Relaxed point defects in Hf2N4C (P-3m1)

Each is one defect in a periodic cell, named by the atoms that it adds and removes. Nearby atoms may have rearranged, and its site needn't be the most stable one. Unless it was free, the lattice is the bulk crystal's, which may come from another functional.

Hf in place of one N atom (C9Hf19N35, charge -1), loosely relaxed in r2SCAN:
63
Lattice="5.2721 -3.0439 -8.0408 0 6.0877 -8.0408 5.2721 3.0439 8.0408" pbc="T T T"
N 5.277 2.516 -13.326
C 5.272 3.209 -12.22
N 5.285 2.906 -10.904
Hf 5.278 1.021 -9.362
Hf 3.431 4.013 -9.225
Hf 7.116 4.006 -9.239
N 5.251 -1.014 -8.865
N 3.53 2.007 -8.846
N 7.032 2.004 -8.846
N 1.74 5.098 -8.85
N 8.811 5.076 -8.849
N 3.6 4.112 -7.184
N 6.936 4.108 -7.193
N 5.281 1.014 -7.099
Hf 5.235 -1.018 -6.641
Hf 3.483 1.968 -6.649
Hf 7.075 1.965 -6.648
Hf 1.682 5.078 -6.647
Hf 8.863 5.058 -6.648
Hf 5.274 5.072 -6.465
N 3.107 0.231 -5.31
N 7.52 0.272 -5.271
N 1.802 3.051 -5.264
N 8.73 3.085 -5.266
N 5.255 3.078 -5.161
N 3.521 6.082 -5.169
N 6.972 6.076 -5.154
C 3.679 -0.092 -4.181
C 6.899 -0.074 -4.179
C 1.772 3.045 -4.034
C 8.758 3.062 -4.036
C 5.265 3.017 -3.936
C 3.484 6.104 -3.943
C 7.045 6.106 -3.93
Hf 5.288 -1.011 -3.17
N 3.413 0.078 -2.872
N 7.155 0.069 -2.86
N 1.749 3.042 -2.804
N 8.775 3.044 -2.807
N 5.273 2.986 -2.71
N 3.471 6.112 -2.717
N 7.086 6.12 -2.704
Hf 1.752 1.022 -1.306
Hf 8.769 1.001 -1.326
Hf 3.519 4.061 -1.325
Hf 7.04 4.058 -1.324
Hf 5.279 7.106 -1.327
Hf 5.262 1.122 -1.196
N 5.28 5.074 -0.923
N 3.483 2.043 -0.803
N 7.05 2.035 -0.803
N 3.573 4.088 0.771
N 6.988 4.08 0.766
N 5.278 7.038 0.77
N 5.263 0.912 0.85
N 1.736 1.028 0.943
N 8.772 0.997 0.93
Hf 5.287 5.065 1.283
Hf 3.471 2.088 1.397
Hf 7.059 2.082 1.396
N 5.294 3.001 2.773
C 5.28 3.025 4.003
N 5.266 3.037 5.233

Hf in place of one N atom (C9Hf19N35, charge -3), loosely relaxed in r2SCAN:
63
Lattice="5.2721 -3.0439 -8.0408 0 6.0877 -8.0408 5.2721 3.0439 8.0408" pbc="T T T"
Hf 5.284 1.05 -12.928
C 5.262 2.716 -11.791
N 5.296 3.491 -10.737
Hf 5.215 1.099 -9.983
Hf 6.944 4.013 -9.408
Hf 3.618 4.055 -9.412
N 5.295 -0.856 -8.967
N 3.585 1.988 -8.976
N 6.919 1.951 -8.965
N 1.763 5.087 -8.973
N 8.779 5.113 -8.968
N 5.295 5.135 -8.789
N 3.568 4.037 -7.234
N 7.016 4.018 -7.223
Hf 5.297 -0.9 -6.878
Hf 1.874 5.118 -6.86
N 5.254 1.105 -6.756
Hf 8.685 5.15 -6.849
Hf 7.06 2.035 -6.679
Hf 3.471 2.055 -6.682
Hf 5.294 5.078 -6.679
N 3.518 6.09 -5.31
N 7.047 6.091 -5.317
N 7.248 -0.082 -5.189
N 8.718 2.859 -5.16
N 1.864 2.952 -5.197
N 3.201 0 -5.15
N 5.272 3.367 -5.116
C 3.468 6.075 -4.08
C 7.039 6.079 -4.085
C 7.101 -0.014 -3.974
C 3.413 -0.006 -3.948
C 1.613 3.099 -3.883
C 8.987 3.072 -3.868
C 5.287 3.165 -3.915
N 3.464 6.08 -2.855
N 6.994 6.086 -2.863
N 6.966 0.055 -2.756
N 2.225 2.736 -2.788
N 3.614 -0.005 -2.734
N 8.406 2.812 -2.725
N 5.304 2.968 -2.698
Hf 1.79 1.101 -1.386
Hf 8.775 1.118 -1.363
Hf 3.422 3.99 -1.384
Hf 7.081 4.003 -1.375
Hf 5.286 1.021 -1.278
Hf 5.266 7.134 -1.324
N 5.251 5.092 -0.924
N 3.546 1.985 -0.746
N 7.021 2.001 -0.736
N 1.722 1.039 0.844
N 3.482 4.042 0.782
N 7.021 4.069 0.782
N 5.281 1.034 0.93
N 8.848 1.08 0.872
N 5.259 7.157 0.897
Hf 5.246 5.012 1.153
Hf 3.519 2.03 1.361
Hf 7.031 2.051 1.367
N 5.252 3.086 2.74
C 5.267 3.12 3.968
N 5.285 3.136 5.194

Hf in place of one N atom (C9Hf19N35, charge +4, atomic moments summing to 0.7 μB), loosely relaxed in r2SCAN:
63
Lattice="5.2721 -3.0439 -8.0408 0 6.0877 -8.0408 5.2721 3.0439 8.0408" pbc="T T T"
Hf 5.249 0.705 -12.412
C 4.663 2.918 -12.447
N 5.186 2.629 -11.37
Hf 3.476 4.103 -9.375
Hf 7.189 4.154 -9.316
Hf 5.312 1.098 -9.236
N 3.535 2.071 -8.96
N 5.324 5.009 -8.999
N 5.258 -0.933 -8.865
N 7.066 2.129 -8.94
N 1.659 5.036 -8.857
N 9.026 5.07 -8.761
N 5.31 1.12 -7.175
N 3.546 4.063 -7.244
N 7.127 4.122 -7.177
Hf 1.862 5.117 -6.803
Hf 5.308 5.07 -6.756
Hf 5.261 -0.877 -6.679
Hf 3.532 2.05 -6.729
Hf 7.066 2.081 -6.723
Hf 8.769 5.229 -6.636
N 3.556 0.098 -5.253
N 3.453 6.053 -5.319
N 6.979 6.127 -5.311
N 7.022 0.028 -5.239
N 5.316 3.141 -5.25
N 8.689 2.723 -5.121
N 1.995 2.829 -5.114
C 3.49 6.141 -4.098
C 7.015 6.131 -4.084
C 3.503 0.037 -4.023
C 7.132 -0.011 -4.01
C 5.275 3.155 -4.021
C 8.497 2.759 -3.896
C 2.042 2.869 -3.884
N 7.052 6.131 -2.854
N 3.544 6.23 -2.869
N 3.447 -0.013 -2.792
N 7.244 -0.037 -2.782
N 5.236 3.165 -2.784
N 8.696 3.002 -2.715
N 1.705 3.088 -2.718
Hf 5.28 7.166 -1.687
Hf 1.703 1.025 -1.279
Hf 5.242 1.016 -1.344
Hf 8.802 1.036 -1.254
Hf 3.536 4.102 -1.326
Hf 7.018 4.108 -1.332
N 3.458 2.037 -0.867
N 7.008 2.045 -0.861
N 5.271 5.266 -0.848
N 5.232 0.998 0.799
N 3.515 4.066 0.781
N 7.036 4.097 0.787
N 1.667 1.03 0.909
N 8.802 1.104 0.899
Hf 5.271 5.017 1.177
Hf 3.489 2.033 1.298
Hf 6.986 2.054 1.294
N 5.338 7.166 1.654
N 5.279 3.091 2.711
C 5.305 3.114 3.939
N 5.325 3.139 5.174

C in place of one N atom (C10Hf18N35, charge -1), loosely relaxed in r2SCAN:
63
Lattice="5.2721 -3.0439 -8.0408 0 6.0877 -8.0408 5.2721 3.0439 8.0408" pbc="T T T"
C 5.272 3.044 -13.29
C 5.276 3.043 -12.004
N 5.284 3.041 -10.739
Hf 5.272 1.037 -9.357
Hf 3.532 4.051 -9.355
Hf 7.012 4.051 -9.355
N 5.276 -1.019 -8.908
N 3.506 2.022 -8.868
N 7.042 2.022 -8.866
N 1.757 5.075 -8.909
N 5.273 5.087 -8.867
N 8.791 5.073 -8.907
N 5.269 1.007 -7.174
N 3.506 4.064 -7.174
N 7.035 4.063 -7.174
Hf 5.274 -1.06 -6.7
Hf 3.51 2.027 -6.724
Hf 7.03 2.027 -6.721
Hf 1.72 5.092 -6.701
Hf 5.273 5.075 -6.722
Hf 8.824 5.091 -6.699
N 3.471 0.014 -5.252
N 7.059 0.011 -5.252
N 1.744 3.008 -5.252
N 8.791 3.011 -5.252
N 3.536 6.115 -5.253
N 6.995 6.117 -5.252
N 5.267 3.046 -5.247
C 3.507 0 -4.024
C 7.036 0 -4.023
C 1.755 3.037 -4.023
C 5.275 3.043 -4.018
C 8.792 3.039 -4.024
C 3.52 6.092 -4.024
C 7.026 6.095 -4.024
N 3.538 -0.003 -2.794
N 7.017 -0.001 -2.794
N 5.283 3.041 -2.789
N 1.774 3.057 -2.793
N 8.786 3.059 -2.794
N 3.515 6.068 -2.794
N 7.045 6.072 -2.794
Hf 1.762 1.018 -1.321
Hf 5.274 1.013 -1.32
Hf 8.786 1.017 -1.32
Hf 3.512 4.064 -1.319
Hf 7.035 4.063 -1.321
Hf 5.273 7.101 -1.319
N 3.524 2.033 -0.865
N 7.027 2.032 -0.863
N 5.274 5.064 -0.864
N 1.778 1.027 0.818
N 5.27 1.025 0.837
N 8.766 1.026 0.821
N 3.519 4.056 0.839
N 7.02 4.054 0.838
N 5.269 7.078 0.818
Hf 3.516 2.03 1.308
Hf 7.027 2.028 1.308
Hf 5.272 5.069 1.308
N 5.263 3.047 2.776
C 5.27 3.044 4.006
N 5.275 3.042 5.234
